Relaxed structures: Fm-3m Co(100) on Fm-3m Ni(100)

1 cell of Co(100) on 1 of Ni(100), with [01-1] along [011]; the film is strained by −0.9% and −0.9% in the plane and +1.1% along its normal. The learned potential PET-MAD placed the film on the substrate, for up to three pairs of terminations. DFT then relaxed up to 6 Å on each side of the interface, with the rest of the substrate held and the rest of the film rigid, and the same atoms of each slab alone.

The interface (Co7Ni7), relaxed in r2SCAN+rVV10:
14
Lattice="2.4529 0 0 0 2.4529 0 0 0 35.84" pbc="T T F"
Ni 0 0 6.556
Ni 1.226 1.226 8.29
Ni 0 0 10.025
Ni 1.226 1.226 11.759
Ni 2.452 2.453 13.486
Ni 1.225 1.226 15.207
Ni 2.451 2.451 16.959
Co 1.223 1.224 18.697
Co 2.449 2.45 20.442
Co 1.222 1.223 22.207
Co 2.448 2.449 23.972
Co 1.222 1.223 25.742
Co 2.448 2.449 27.511
Co 1.222 1.223 29.28

The strained slab of Fm-3m Co(100) alone (Co7), relaxed in r2SCAN+rVV10:
7
Lattice="2.4529 0 0 0 2.4529 0 0 0 24" pbc="T T F"
Co 1.221 1.222 6.726
Co 2.448 2.449 8.448
Co 1.221 1.222 10.232
Co 2.448 2.449 12
Co 1.221 1.222 13.769
Co 2.448 2.449 15.539
Co 1.221 1.222 17.308
